Relaxed crystal structures

FeVO3 (C2), relaxed in r2SCAN+U:
{"group": "C2", "cell": {"a": 8.673, "b": 5.076, "c": 5.51, "beta": 123.06}, "sites": [["Fe", "4c", 0.0988, 0, 0.3098], ["V", "4c", 0.0996, 0.4987, 0.8052], ["O", "2a", 0, 0.6705, 0], ["O", "2b", 0, 0.8066, 0.5], ["O", "4c", 0.1512, 0.3432, 0.5035], ["O", "4c", 0.1561, 0.1431, 0.0062]]}

FeVO3 (P21/c), relaxed in r2SCAN+U:
{"group": "P2_1/n", "cell": {"a": 5.074, "b": 5.23, "c": 7.408, "beta": 90.11}, "sites": [["Fe", "4e", 0.7491, 0.0243, 0.1162], ["V", "4e", 0.7531, 0.467, 0.8923], ["O", "4e", 0.6124, 0.1034, 0.8434], ["O", "4e", 0.6058, 0.3982, 0.1488], ["O", "4e", 0.0481, 0.254, -0.0027]]}
